Relaxed surfaces of Sr2RuO4 (I4/mmm)

Miller indices refer to the conventional cell with roughly a = 3.9 Å, c = 12.7 Å. A slab's termination, or an adsorbate's site, needn't be the most stable one. Unless it was free, the lattice is the bulk crystal's, which may come from another functional.

A (001) slab with RuO4 beyond the crystal's formula (O16Ru4Sr6, net moment 10.3 μB), relaxed in r2SCAN:
26
Lattice="3.8901 0 0 0 7.7801 0 0 0 25.8535" pbc="T T F"
O 0 4.237 7.915
O 0 7.444 7.917
Sr 1.945 5.84 7.96
Ru 0 0.027 9.718
O 0 1.948 9.721
Ru 0 3.867 9.716
O 1.945 3.973 9.853
O 1.945 7.7 9.862
O 0 5.838 10.046
Sr 1.945 1.965 11.563
Sr 1.945 5.811 11.649
O 0 0.116 11.769
O 0 3.785 11.77
O 1.945 2.05 14.083
O 1.945 5.719 14.085
Sr 0 0.024 14.204
Sr 0 3.87 14.29
O 1.945 7.778 15.807
O 0 1.862 16.001
O 0 5.915 15.991
Ru 1.945 1.968 16.138
O 1.945 3.887 16.133
Ru 1.945 5.809 16.136
O 1.945 1.598 17.938
O 1.945 6.171 17.937
Sr 0 7.775 17.893

A (001) slab with Sr2O2 beyond the crystal's formula (O10Ru2Sr6, net moment 4 μB), relaxed in r2SCAN:
18
Lattice="3.8901 0 0 0 3.8901 0 0 0 30.7267" pbc="T T F"
Sr 0 0 7.793
O 1.945 1.945 7.875
O 0 0 10.141
Sr 1.945 1.945 10.323
Ru 0 0 12.199
O 1.945 0 12.195
O 0 1.945 12.195
Sr 1.945 1.945 14.041
O 0 0 14.246
O 1.945 1.945 16.481
Sr 0 0 16.686
O 1.945 0 18.532
O 0 1.945 18.532
Ru 1.945 1.945 18.528
Sr 0 0 20.404
O 1.945 1.945 20.586
O 0 0 22.851
Sr 1.945 1.945 22.934
